Relaxed point defects in Cu2CdGeTe4 (I-42m)

Each is one defect in a periodic cell, named by the atoms that it adds and removes. Nearby atoms may have rearranged, and its site needn't be the most stable one. Unless it was free, the lattice is the bulk crystal's, which may come from another functional.

One interstitial Cl atom (Cd6ClCu12Ge6Te24, charge +1), loosely relaxed in HSE06:
49
Lattice="3.0755 -9.2264 -5.957 3.0755 9.2264 -5.957 9.2264 -3.0755 5.957" pbc="T T T"
Cu 6.158 -3.062 -8.901
Te 7.546 -4.727 -7.561
Te 11.069 -1.722 -7.645
Te 4.687 -1.406 -7.604
Te 4.746 4.505 -7.454
Cl 8.878 0.479 -7.319
Te 7.023 2.066 -7.16
Ge 6.114 -6.207 -5.988
Cd 9.175 -3.051 -5.989
Cd 15.328 -3.106 -5.934
Ge 6.166 6.083 -5.914
Ge 5.866 0.064 -5.814
Te 7.672 -7.583 -4.441
Te 4.762 -4.656 -4.407
Te 10.838 -4.681 -4.376
Te 13.67 -1.455 -4.396
Te 7.54 -1.348 -4.391
Te 10.874 1.377 -4.36
Te 4.695 7.546 -4.384
Te 7.53 4.738 -4.162
Te 4.506 1.417 -4.12
Cu 6.598 -9.597 -3.383
Cu 2.995 -6.042 -3.302
Cu 9.222 -6.134 -3.003
Cu 12.272 -3.086 -2.989
Cu 6.169 -3.022 -2.999
Cu 9.229 -0.031 -2.996
Cu 12.416 2.882 -2.99
Cu 6.09 3.023 -2.9
Cu 2.894 -0.098 -2.84
Te 10.625 -7.81 -1.672
Te 7.761 -4.517 -1.667
Te 4.456 -1.704 -1.619
Te 10.658 -1.663 -1.625
Te 1.511 1.622 -1.593
Te 7.804 1.604 -1.648
Te 10.812 4.332 -1.597
Ge 9.189 -9.269 -0.089
Cd 12.277 -6.177 -0.078
Cd 6.165 -0.062 -0.078
Ge 9.233 -3.13 -0.031
Ge 9.192 3.062 -0.002
Cd 12.153 -0.062 0.135
Cd 6.291 -5.912 0.253
Te 10.649 -4.598 1.598
Te 7.812 -1.678 1.56
Te 10.618 1.688 1.673
Cu 6.419 -3.292 2.923
Cu 9.187 -0.012 2.941

One interstitial Cl atom (Cd6ClCu12Ge6Te24, atomic moments summing to 0.7 μB), relaxed in HSE06:
49
Lattice="3.0755 -9.2264 -5.957 3.0755 9.2264 -5.957 9.2264 -3.0755 5.957" pbc="T T T"
Cu 6.139 -3.083 -8.907
Te 11.072 -1.773 -7.677
Te 7.552 -4.742 -7.564
Te 4.715 -1.419 -7.586
Te 4.664 4.664 -7.513
Cl 8.925 0.517 -7.233
Te 6.816 2.233 -7.081
Ge 12.225 -0.06 -6.063
Ge 6.112 -6.201 -5.981
Cd 9.184 -3.052 -5.992
Cd 15.324 -3.08 -5.91
Cd 3.038 3 -5.853
Ge 6.133 6.131 -5.907
Ge 6.021 0.052 -5.849
Cd 9.256 3.212 -5.778
Te 7.65 -7.602 -4.438
Te 10.85 -4.705 -4.378
Te 4.751 -4.647 -4.418
Te 13.658 -1.427 -4.385
Te 10.857 1.375 -4.355
Te 7.575 -1.445 -4.336
Te 4.682 7.576 -4.342
Te 4.554 1.365 -4.156
Te 7.502 4.76 -4.164
Cu 6.546 -9.564 -3.278
Cu 2.935 -5.966 -3.306
Cu 9.227 -6.162 -3.019
Cu 12.305 -3.112 -2.998
Cu 9.243 -0.064 -2.985
Cu 6.188 -3.09 -2.945
Cu 2.939 -0.102 -2.86
Cu 6.083 3.003 -2.915
Te 10.63 -7.821 -1.665
Te 7.807 1.591 -1.661
Te 7.785 -4.57 -1.623
Te 4.482 -1.711 -1.613
Te 10.704 -1.67 -1.632
Te 1.538 1.603 -1.595
Te 10.785 4.361 -1.574
Cd 12.291 -6.165 -0.107
Cd 6.159 -0.046 -0.074
Ge 9.259 -3.118 -0.044
Ge 9.193 3.031 0.003
Te 7.827 -1.671 1.543
Te 10.664 -4.585 1.579
Te 10.646 1.638 1.644
Cu 9.259 -6.249 2.906
Cu 6.432 -3.3 2.878
Cu 9.204 -0.021 2.954

One interstitial Cl atom (Cd6ClCu12Ge6Te24, charge -1), loosely relaxed in HSE06:
49
Lattice="3.0755 -9.2264 -5.957 3.0755 9.2264 -5.957 9.2264 -3.0755 5.957" pbc="T T T"
Cu 6.205 -3.04 -8.946
Te 4.748 -1.382 -7.658
Te 7.588 1.494 -7.559
Te 7.576 -4.635 -7.483
Te 10.789 -1.397 -7.517
Te 4.7 4.749 -7.544
Cd 3.206 -3.182 -6.131
Ge 6.156 0.01 -5.974
Ge 6.163 -6.153 -5.912
Cd 9.243 3.089 -5.906
Cd 9.275 -3.095 -5.849
Te 4.662 1.436 -4.404
Te 7.508 4.727 -4.39
Te 7.634 -7.538 -4.333
Te 4.723 -4.707 -4.336
Te 10.924 -4.737 -4.309
Te 7.59 -1.412 -4.328
Te 13.752 -1.431 -4.338
Te 10.884 1.442 -4.319
Te 4.746 7.652 -4.333
Cu 3.057 -0.061 -3.065
Cu 5.919 3.213 -3.097
Cu 6.16 -9.15 -2.964
Cu 3.045 -6.108 -2.967
Cu 6.213 -3.109 -2.979
Cu 9.186 0.049 -2.96
Cu 9.259 -6.122 -2.933
Cu 12.26 -3.002 -2.94
Cu 8.988 6.13 -2.912
Te 7.854 1.991 -1.952
Te 10.677 -7.853 -1.676
Te 4.545 -1.632 -1.702
Te 10.73 4.586 -1.687
Te 7.801 -4.538 -1.57
Te 10.596 -1.613 -1.582
Te 1.726 1.599 -1.594
Cd 5.871 0.519 -0.543
Ge 9.242 -9.206 0.009
Ge 3.085 -2.982 -0.032
Cd 0.018 0.02 -0.01
Cd 12.228 0.045 -0.001
Ge 9.327 3.083 -0.022
Ge 9.291 -3.179 0.111
Cl 8.04 -0.037 0.511
Te 10.856 -4.706 1.484
Te 10.71 1.635 1.72
Te 8.231 -2.36 2.315
Cu 9.302 -6.133 2.927
Cu 9.284 -0.058 3.031
